Relaxed crystal structures

Eu3Bi2Te2S4 (R-3m), relaxed in r2SCAN+rVV10:
{"group": "R-3m", "cell": {"a": 4.196, "c": 61.195}, "sites": [["Eu", "3a", 0, 0, 0], ["Eu", "6c", 0, 0, 0.2788], ["Bi", "6c", 0, 0, 0.4444], ["Te", "6c", 0, 0, 0.1929], ["S", "6c", 0, 0, 0.081], ["S", "6c", 0, 0, 0.3606]]}

EuS (Fm-3m), relaxed in r2SCAN+rVV10:
{"group": "Fm-3m", "cell": {"a": 5.835}, "sites": [["Eu", "4a", 0, 0, 0], ["S", "4b", 0.5, 0.5, 0.5]]}

EuS (Fm-3m), relaxed in HSE06+D3:
{"group": "Fm-3m", "cell": {"a": 5.859}, "sites": [["Eu", "4a", 0, 0, 0], ["S", "4b", 0.5, 0.5, 0.5]]}

EuS2 (I4/mcm), relaxed in r2SCAN+rVV10:
{"group": "I4/mcm", "cell": {"a": 6, "c": 7.339}, "sites": [["Eu", "4a", 0, 0, 0.25], ["S", "8h", 0.126, 0.626, 0]]}

EuTeS3 (R3c), relaxed in r2SCAN+rVV10:
{"group": "R3c", "cell": {"a": 6.861, "c": 20.456}, "sites": [["Eu", "6a", 0, 0, 0], ["Te", "6a", 0, 0, 0.2821], ["S", "18b", 0.3383, 0.0497, 0.2319]]}

EuS3 (Aea2), relaxed in r2SCAN+rVV10:
{"group": "Aea2", "cell": {"a": 6.626, "b": 8.067, "c": 6.892}, "sites": [["Eu", "4a", 0, 0, 0], ["S", "4a", 0, 0, 0.5459], ["S", "8b", 0.139, 0.1714, 0.3611]]}

Eu2Bi2Te2S3 (P-3m1), relaxed in r2SCAN+rVV10:
{"group": "P-3m1", "cell": {"a": 4.216, "c": 16.992}, "sites": [["S", "1a", 0, 0, 0], ["Eu", "2d", "1/3", "2/3", 0.0984], ["S", "2d", "2/3", "1/3", 0.1929], ["Bi", "2c", 0, 0, 0.301], ["Te", "2d", "1/3", "2/3", 0.4061]]}

EuTe (P63/mmc), relaxed in r2SCAN+rVV10:
{"group": "P6_3/mmc", "cell": {"a": 5.534, "c": 6.483}, "sites": [["Eu", "2c", "1/3", "2/3", 0.25], ["Te", "2d", "1/3", "2/3", 0.75]]}

EuTe (P63/mmc), relaxed in r2SCAN+rVV10:
{"group": "P6_3/mmc", "cell": {"a": 4.542, "c": 7.867}, "sites": [["Eu", "2a", 0, 0, 0], ["Te", "2c", "1/3", "2/3", 0.25]]}

EuTe (F-43m), relaxed in r2SCAN+rVV10:
{"group": "F-43m", "cell": {"a": 7.286}, "sites": [["Eu", "4a", 0, 0, 0], ["Te", "4c", 0.25, 0.25, 0.25]]}
